Relaxed structures from a DFT study of an adlayer of atomic I on Si-terminated ZrSi2(021) (axes c < a < b)

They can include metastable forms and reference structures, such as a clean host or a free molecule. Learned potentials proposed many of the starting structures, and made any amorphous part.

A slab (I6Si36Zr18), relaxed in rev-vdW-DF2 with the first 30 atoms held:
60
Lattice="9.9472 0 0 -3.7619 9.2084 0 0 0 25" pbc="T T F"
Si 2.498 0.55 6
Si 4.559 3.619 6
Si 6.621 6.689 6
Si 7.399 1.712 6.352
Si -0.487 4.781 6.352
Si 1.575 7.851 6.352
Zr 9.669 0.187 7.045
Zr 1.783 3.256 7.045
Zr 3.845 6.326 7.045
Zr 4.782 1.242 7.301
Zr 6.844 4.311 7.301
Zr -1.041 7.381 7.301
Si -0.833 2.787 7.994
Si 1.229 5.856 7.994
Si 3.291 8.926 7.994
Si 2.007 0.879 8.345
Si 4.068 3.949 8.345
Si 6.13 7.018 8.345
Si 5.917 2.707 9.291
Si -1.969 5.777 9.291
Si 0.093 8.846 9.291
Si 8.756 0.8 9.642
Si 0.871 3.869 9.642
Si 2.932 6.939 9.642
Zr 3.141 2.345 10.335
Zr 5.202 5.414 10.335
Zr -2.683 8.484 10.335
Zr 6.14 0.33 10.591
Zr 8.202 3.4 10.591
Zr 0.316 6.469 10.591
Si 0.502 1.89 11.254
Si 2.563 4.96 11.254
Si 4.625 8.029 11.254
Si 5.475 3.004 11.649
Si -2.41 6.073 11.649
Si -0.349 9.143 11.649
Si 7.309 1.771 12.576
Si -0.575 4.841 12.576
Si 1.486 7.91 12.576
Si 2.278 2.925 13.002
Si 4.34 5.994 13.003
Si -3.546 9.063 13.003
Zr 4.663 1.322 13.597
Zr 6.725 4.391 13.597
Zr -1.16 7.461 13.597
Zr -0.354 2.465 13.889
Zr 1.709 5.534 13.889
Zr 3.77 8.604 13.89
Si 2.025 0.867 14.353
Si 4.087 3.937 14.353
Si 6.149 7.005 14.354
Si 7.121 1.898 15.033
Si -0.763 4.968 15.035
Si 1.298 8.037 15.03
I 0.852 1.654 16.501
I 2.915 4.721 16.503
I 4.979 7.792 16.504
I 6.476 2.332 17.449
I 0.619 8.493 17.431
I -1.387 5.387 17.459

A slab (I6Si36Zr18), relaxed in rev-vdW-DF2 with the first 30 atoms held:
60
Lattice="9.9472 0 0 -3.7619 9.2084 0 0 0 25" pbc="T T F"
Si 2.498 0.55 6
Si 4.559 3.619 6
Si 6.621 6.689 6
Si 7.399 1.712 6.352
Si -0.487 4.781 6.352
Si 1.575 7.851 6.352
Zr 9.669 0.187 7.045
Zr 1.783 3.256 7.045
Zr 3.845 6.326 7.045
Zr 4.782 1.242 7.301
Zr 6.844 4.311 7.301
Zr -1.041 7.381 7.301
Si -0.833 2.787 7.994
Si 1.229 5.856 7.994
Si 3.291 8.926 7.994
Si 2.007 0.879 8.345
Si 4.068 3.949 8.345
Si 6.13 7.018 8.345
Si 5.917 2.707 9.291
Si -1.969 5.777 9.291
Si 0.093 8.846 9.291
Si 8.756 0.8 9.642
Si 0.871 3.869 9.642
Si 2.932 6.939 9.642
Zr 3.141 2.345 10.335
Zr 5.202 5.414 10.335
Zr -2.683 8.484 10.335
Zr 6.14 0.33 10.591
Zr 8.202 3.4 10.591
Zr 0.316 6.469 10.591
Si 0.501 1.891 11.254
Si 2.563 4.96 11.254
Si 4.625 8.029 11.253
Si 5.475 3.004 11.649
Si -2.411 6.074 11.649
Si -0.349 9.142 11.649
Si 7.309 1.772 12.576
Si -0.576 4.841 12.576
Si 1.485 7.91 12.576
Si 2.279 2.924 13.003
Si 4.339 5.994 13.003
Si -3.546 9.064 13.003
Zr 4.664 1.322 13.597
Zr 6.724 4.392 13.597
Zr -1.161 7.461 13.597
Zr -0.354 2.465 13.89
Zr 1.708 5.535 13.89
Zr 3.769 8.604 13.887
Si 2.026 0.867 14.354
Si 4.087 3.936 14.354
Si 6.147 7.007 14.353
Si 7.121 1.898 15.035
Si -0.764 4.968 15.03
Si 1.298 8.037 15.035
I 0.856 1.651 16.504
I 2.918 4.723 16.504
I 4.973 7.796 16.499
I -1.465 5.437 17.421
I 6.501 2.313 17.461
I 0.669 8.458 17.457

A slab (I7Si36Zr18), relaxed in rev-vdW-DF2 with the first 30 atoms held:
61
Lattice="9.9472 0 0 -3.7619 9.2084 0 0 0 25" pbc="T T F"
Si 2.498 0.55 6
Si 4.559 3.619 6
Si 6.621 6.689 6
Si 7.399 1.712 6.352
Si -0.487 4.781 6.352
Si 1.575 7.851 6.352
Zr 9.669 0.187 7.045
Zr 1.783 3.256 7.045
Zr 3.845 6.326 7.045
Zr 4.782 1.242 7.301
Zr 6.844 4.311 7.301
Zr -1.041 7.381 7.301
Si -0.833 2.787 7.994
Si 1.229 5.856 7.994
Si 3.291 8.926 7.994
Si 2.007 0.879 8.345
Si 4.068 3.949 8.345
Si 6.13 7.018 8.345
Si 5.917 2.707 9.291
Si -1.969 5.777 9.291
Si 0.093 8.846 9.291
Si 8.756 0.8 9.642
Si 0.871 3.869 9.642
Si 2.932 6.939 9.642
Zr 3.141 2.345 10.335
Zr 5.202 5.414 10.335
Zr -2.683 8.484 10.335
Zr 6.14 0.33 10.591
Zr 8.202 3.4 10.591
Zr 0.316 6.469 10.591
Si 2.565 4.97 11.247
Si 0.494 1.891 11.284
Si 4.631 8.034 11.28
Si 5.485 3.004 11.637
Si -2.394 6.095 11.628
Si -0.387 9.124 11.635
Si -0.607 4.85 12.605
Si 1.412 7.931 12.578
Si 7.238 1.807 12.743
Si 4.247 5.974 12.898
Si 2.24 2.973 12.964
Si -3.608 9.067 12.99
Zr 4.559 1.366 13.567
Zr 6.693 4.47 13.558
Zr -1.265 7.46 13.711
Zr 1.649 5.613 13.86
Zr 3.676 8.535 13.869
Zr -0.326 2.495 13.96
Si 1.986 0.926 14.278
Si 6.002 7.049 14.332
Si 4.06 4.032 14.377
Si 1.151 8.216 15.048
Si -0.886 4.935 15.107
Si 5.971 2.67 15.549
I 8.104 0.979 16.173
I 3.198 5.506 16.363
I 1.57 2.164 16.456
I -2.721 7.671 16.511
I 1.027 8.319 17.61
I -0.785 4.727 17.697
I 5.475 3.071 18.002

A slab (I7Si36Zr18), relaxed in rev-vdW-DF2 with the first 30 atoms held:
61
Lattice="9.9472 0 0 -3.7619 9.2084 0 0 0 25" pbc="T T F"
Si 2.498 0.55 6
Si 4.559 3.619 6
Si 6.621 6.689 6
Si 7.399 1.712 6.352
Si -0.487 4.781 6.352
Si 1.575 7.851 6.352
Zr 9.669 0.187 7.045
Zr 1.783 3.256 7.045
Zr 3.845 6.326 7.045
Zr 4.782 1.242 7.301
Zr 6.844 4.311 7.301
Zr -1.041 7.381 7.301
Si -0.833 2.787 7.994
Si 1.229 5.856 7.994
Si 3.291 8.926 7.994
Si 2.007 0.879 8.345
Si 4.068 3.949 8.345
Si 6.13 7.018 8.345
Si 5.917 2.707 9.291
Si -1.969 5.777 9.291
Si 0.093 8.846 9.291
Si 8.756 0.8 9.642
Si 0.871 3.869 9.642
Si 2.932 6.939 9.642
Zr 3.141 2.345 10.335
Zr 5.202 5.414 10.335
Zr -2.683 8.484 10.335
Zr 6.14 0.33 10.591
Zr 8.202 3.4 10.591
Zr 0.316 6.469 10.591
Si 0.5 1.886 11.248
Si 2.564 4.959 11.243
Si 4.628 8.032 11.248
Si 5.457 3.016 11.652
Si -2.432 6.091 11.657
Si -0.374 9.156 11.657
Si 7.276 1.795 12.599
Si -0.601 4.859 12.571
Si 1.46 7.929 12.57
Si 2.26 2.928 12.971
Si 4.327 6.007 12.971
Si -3.549 9.065 12.991
Zr 4.645 1.333 13.677
Zr 6.708 4.403 13.679
Zr -1.179 7.473 13.699
Zr -0.336 2.454 13.863
Zr 1.716 5.529 13.85
Zr 3.786 8.591 13.861
Si 4.038 3.966 14.32
Si 1.986 0.913 14.358
Si 6.089 7.02 14.355
Si -0.779 4.965 14.948
Si 1.296 8.057 14.947
Si 7.124 1.899 14.998
I 0.747 1.643 16.489
I 2.875 4.737 16.472
I 4.941 7.882 16.486
I 4.754 1.215 16.726
I 6.812 4.292 16.725
I -1.048 7.341 16.775
I 8.194 1.16 18.81

A slab (I7Si36Zr18), relaxed in rev-vdW-DF2 with the first 30 atoms held:
61
Lattice="9.9472 0 0 -3.7619 9.2084 0 0 0 25" pbc="T T F"
Si 2.498 0.55 6
Si 4.559 3.619 6
Si 6.621 6.689 6
Si 7.399 1.712 6.352
Si -0.487 4.781 6.352
Si 1.575 7.851 6.352
Zr 9.669 0.187 7.045
Zr 1.783 3.256 7.045
Zr 3.845 6.326 7.045
Zr 4.782 1.242 7.301
Zr 6.844 4.311 7.301
Zr -1.041 7.381 7.301
Si -0.833 2.787 7.994
Si 1.229 5.856 7.994
Si 3.291 8.926 7.994
Si 2.007 0.879 8.345
Si 4.068 3.949 8.345
Si 6.13 7.018 8.345
Si 5.917 2.707 9.291
Si -1.969 5.777 9.291
Si 0.093 8.846 9.291
Si 8.756 0.8 9.642
Si 0.871 3.869 9.642
Si 2.932 6.939 9.642
Zr 3.141 2.345 10.335
Zr 5.202 5.414 10.335
Zr -2.683 8.484 10.335
Zr 6.14 0.33 10.591
Zr 8.202 3.4 10.591
Zr 0.316 6.469 10.591
Si 2.558 4.963 11.246
Si 0.491 1.895 11.278
Si 4.617 8.037 11.278
Si 5.487 2.996 11.628
Si -2.4 6.075 11.615
Si -0.347 9.133 11.615
Si -0.601 4.833 12.582
Si 1.483 7.936 12.582
Si 7.245 1.815 12.745
Si 2.25 2.939 12.984
Si 4.316 6.014 12.984
Si -3.579 9.085 13.012
Zr 4.583 1.345 13.553
Zr 6.674 4.457 13.552
Zr -1.155 7.457 13.561
Zr 1.639 5.581 13.849
Zr -0.333 2.496 13.945
Zr 3.748 8.573 13.944
Si 2.019 0.844 14.294
Si 6.167 7.02 14.295
Si 4.001 3.993 14.369
Si -0.903 4.96 15.061
Si 1.252 8.167 15.061
Si 5.839 2.76 15.583
I 7.987 1.315 16.17
I 2.687 4.882 16.419
I 1.516 1.448 16.666
I 5.424 7.261 16.668
I -1.127 5.098 17.596
I 1.038 8.318 17.597
I 5.365 3.074 18.064

A slab (I7Si36Zr18), relaxed in rev-vdW-DF2 with the first 30 atoms held:
61
Lattice="9.9472 0 0 -3.7619 9.2084 0 0 0 25" pbc="T T F"
Si 2.498 0.55 6
Si 4.559 3.619 6
Si 6.621 6.689 6
Si 7.399 1.712 6.352
Si -0.487 4.781 6.352
Si 1.575 7.851 6.352
Zr 9.669 0.187 7.045
Zr 1.783 3.256 7.045
Zr 3.845 6.326 7.045
Zr 4.782 1.242 7.301
Zr 6.844 4.311 7.301
Zr -1.041 7.381 7.301
Si -0.833 2.787 7.994
Si 1.229 5.856 7.994
Si 3.291 8.926 7.994
Si 2.007 0.879 8.345
Si 4.068 3.949 8.345
Si 6.13 7.018 8.345
Si 5.917 2.707 9.291
Si -1.969 5.777 9.291
Si 0.093 8.846 9.291
Si 8.756 0.8 9.642
Si 0.871 3.869 9.642
Si 2.932 6.939 9.642
Zr 3.141 2.345 10.335
Zr 5.202 5.414 10.335
Zr -2.683 8.484 10.335
Zr 6.14 0.33 10.591
Zr 8.202 3.4 10.591
Zr 0.316 6.469 10.591
Si 0.507 1.873 11.297
Si 2.55 4.936 11.262
Si 4.619 8.035 11.27
Si 5.421 2.978 11.623
Si -2.389 6.131 11.633
Si -0.4 9.145 11.643
Si 7.263 1.802 12.642
Si 1.397 7.978 12.594
Si -0.633 4.947 12.707
Si 4.259 6.088 12.823
Si 2.227 3.016 12.926
Si -3.633 9.12 12.968
Zr 6.581 4.502 13.462
Zr 4.475 1.37 13.644
Zr -1.306 7.574 13.763
Zr -0.39 2.534 13.884
Zr 1.742 5.648 13.871
Zr 3.655 8.58 13.916
Si 3.957 4.061 14.341
Si 5.912 7.012 14.325
Si 1.791 0.99 14.394
Si 6.616 2.392 14.955
Si 1.112 8.152 15.07
Si -1.672 5.285 15.447
I 0.647 4.213 16.179
I 8.369 1.147 16.293
I 4.185 6.716 16.351
I 3.826 2.483 16.527
I -2.297 8.548 16.522
I 1.204 8.206 17.737
I 7.351 5.011 17.869

A slab (I9Si36Zr18), relaxed in rev-vdW-DF2 with the first 30 atoms held:
63
Lattice="9.9472 0 0 -3.7619 9.2084 0 0 0 25" pbc="T T F"
Si 2.498 0.55 6
Si 4.559 3.619 6
Si 6.621 6.689 6
Si 7.399 1.712 6.352
Si -0.487 4.781 6.352
Si 1.575 7.851 6.352
Zr 9.669 0.187 7.045
Zr 1.783 3.256 7.045
Zr 3.845 6.326 7.045
Zr 4.782 1.242 7.301
Zr 6.844 4.311 7.301
Zr -1.041 7.381 7.301
Si -0.833 2.787 7.994
Si 1.229 5.856 7.994
Si 3.291 8.926 7.994
Si 2.007 0.879 8.345
Si 4.068 3.949 8.345
Si 6.13 7.018 8.345
Si 5.917 2.707 9.291
Si -1.969 5.777 9.291
Si 0.093 8.846 9.291
Si 8.756 0.8 9.642
Si 0.871 3.869 9.642
Si 2.932 6.939 9.642
Zr 3.141 2.345 10.335
Zr 5.202 5.414 10.335
Zr -2.683 8.484 10.335
Zr 6.14 0.33 10.591
Zr 8.202 3.4 10.591
Zr 0.316 6.469 10.591
Si 0.501 1.89 11.246
Si 2.563 4.96 11.245
Si 4.625 8.03 11.245
Si 5.45 3.021 11.648
Si -2.436 6.09 11.649
Si -0.374 9.16 11.648
Si 7.265 1.801 12.601
Si -0.618 4.869 12.598
Si 1.443 7.94 12.6
Si 2.263 2.934 12.976
Si 4.325 6.003 12.976
Si -3.56 9.073 12.976
Zr 4.635 1.341 13.669
Zr 6.697 4.41 13.671
Zr -1.188 7.479 13.671
Zr -0.346 2.459 13.863
Zr 1.716 5.528 13.863
Zr 3.778 8.598 13.864
Si 1.97 0.904 14.342
Si 4.032 3.973 14.343
Si 6.094 7.043 14.343
Si 7.109 1.906 14.997
Si -0.776 4.976 14.996
Si 1.285 8.045 14.997
I 0.781 1.703 16.459
I 2.844 4.773 16.459
I 4.905 7.842 16.46
I 4.698 1.3 16.689
I 6.759 4.369 16.69
I -1.127 7.439 16.69
I 8.044 1.277 18.855
I 0.16 4.346 18.852
I 2.22 7.418 18.853

A slab (I9Si36Zr18), relaxed in rev-vdW-DF2 with the first 30 atoms held:
63
Lattice="9.9472 0 0 -3.7619 9.2084 0 0 0 25" pbc="T T F"
Si 2.498 0.55 6
Si 4.559 3.619 6
Si 6.621 6.689 6
Si 7.399 1.712 6.352
Si -0.487 4.781 6.352
Si 1.575 7.851 6.352
Zr 9.669 0.187 7.045
Zr 1.783 3.256 7.045
Zr 3.845 6.326 7.045
Zr 4.782 1.242 7.301
Zr 6.844 4.311 7.301
Zr -1.041 7.381 7.301
Si -0.833 2.787 7.994
Si 1.229 5.856 7.994
Si 3.291 8.926 7.994
Si 2.007 0.879 8.345
Si 4.068 3.949 8.345
Si 6.13 7.018 8.345
Si 5.917 2.707 9.291
Si -1.969 5.777 9.291
Si 0.093 8.846 9.291
Si 8.756 0.8 9.642
Si 0.871 3.869 9.642
Si 2.932 6.939 9.642
Zr 3.141 2.345 10.335
Zr 5.202 5.414 10.335
Zr -2.683 8.484 10.335
Zr 6.14 0.33 10.591
Zr 8.202 3.4 10.591
Zr 0.316 6.469 10.591
Si 0.503 1.89 11.247
Si 2.563 4.959 11.243
Si 4.626 8.031 11.244
Si 5.457 3.017 11.651
Si -2.43 6.086 11.651
Si -0.368 9.156 11.652
Si 7.282 1.789 12.579
Si -0.602 4.861 12.58
Si 1.457 7.93 12.586
Si 2.268 2.935 12.979
Si 4.329 6.001 12.966
Si -3.561 9.065 12.98
Zr 4.642 1.335 13.68
Zr 6.715 4.398 13.672
Zr -1.182 7.475 13.68
Zr -0.34 2.455 13.849
Zr 1.724 5.526 13.865
Zr 3.783 8.592 13.866
Si 1.969 0.903 14.349
Si 4.053 3.976 14.329
Si 6.097 7.02 14.334
Si 7.112 1.903 14.964
Si -0.769 4.976 14.966
Si 1.283 8.046 14.977
I 0.788 1.702 16.485
I 2.89 4.725 16.459
I 4.96 7.818 16.465
I 4.726 1.245 16.714
I -1.084 7.413 16.712
I 6.899 4.258 16.76
I 0.616 4.845 19.214
I 2.251 7.325 19.248
I 7.697 0.556 19.265
